Relaxed point defects in Sb2Ag2O7 (Fd-3m)

Each is one defect in a periodic cell, named by the atoms that it adds and removes. Nearby atoms may have rearranged, and its site needn't be the most stable one. Unless it was free, the lattice is the bulk crystal's, which may come from another functional.

One O vacancy (Ag16O55Sb16, net moment 12.6 μB), relaxed in r2SCAN:
87
Lattice="0 10.2696 0 -10.2696 0 0 0 0 10.2696" pbc="T T T"
Sb -10.263 0.006 0.006
Sb -7.693 2.576 0.01
Sb -5.144 5.126 0.01
Sb -2.574 7.696 0.006
O -1.284 8.986 0.748
O -6.419 3.851 0.804
O -3.719 1.152 1.152
O -9.118 6.551 1.152
O -6.933 1.282 1.282
O -0.739 1.289 1.289
O -8.988 3.337 1.282
O -3.85 4.366 1.282
O -5.904 6.42 1.282
O -1.828 6.413 1.289
O -3.856 8.442 1.289
O -8.981 9.53 1.289
O -1.284 3.851 1.828
O -6.419 8.986 1.828
Ag -4.962 2.394 2.394
Ag -7.875 5.308 2.394
Ag -0.043 7.745 2.549
Ag -2.524 10.226 2.549
Sb -7.693 0.01 2.576
Sb -10.26 2.576 2.576
Sb -2.577 5.126 2.576
Sb -5.144 7.692 2.576
O -8.988 1.282 3.337
O -3.85 6.42 3.337
O -6.419 0.804 3.851
O -1.284 1.828 3.851
O -9.465 3.851 3.851
O -3.372 3.851 3.851
O -1.284 5.874 3.851
O -6.419 6.898 3.851
O -8.442 8.986 3.851
O -4.395 8.986 3.851
O -1.284 8.986 3.851
O -3.85 1.282 4.366
O -8.988 6.42 4.366
Sb -5.144 0.01 5.126
Sb -2.577 2.576 5.126
Sb -10.26 5.126 5.126
Sb -7.693 7.692 5.126
Ag -2.524 7.745 5.154
Ag -0.043 10.226 5.154
Ag -7.875 2.394 5.308
Ag -4.962 5.308 5.308
O -1.284 3.851 5.874
O -6.419 8.986 5.874
O -5.904 1.282 6.42
O -1.828 1.289 6.413
O -3.85 3.337 6.42
O -8.988 4.366 6.42
O -6.933 6.42 6.42
O -0.739 6.413 6.413
O -8.981 8.442 6.413
O -3.856 9.53 6.413
O -9.118 1.152 6.551
O -3.719 6.551 6.551
O -6.419 3.851 6.898
O -1.284 8.986 6.955
Sb -2.574 0.006 7.696
Ag -0.043 2.549 7.745
Sb -5.144 2.576 7.692
Sb -7.693 5.126 7.692
Ag -2.524 5.154 7.745
Sb -10.263 7.696 7.696
Ag -5.116 7.745 7.745
Ag -7.721 10.226 7.745
O -3.856 1.289 8.442
O -8.981 6.413 8.442
O -1.284 0.748 8.986
O -6.419 1.828 8.986
O -8.442 3.851 8.986
O -4.395 3.851 8.986
O -1.284 3.851 8.986
O -6.419 5.874 8.986
O -1.284 6.955 8.986
O -9.522 8.986 8.986
O -6.419 8.986 8.986
O -3.315 8.986 8.986
O -8.981 1.289 9.53
O -3.856 6.413 9.53
Ag -2.524 2.549 10.226
Ag -0.043 5.154 10.226
Ag -7.721 7.745 10.226
Ag -5.116 10.226 10.226
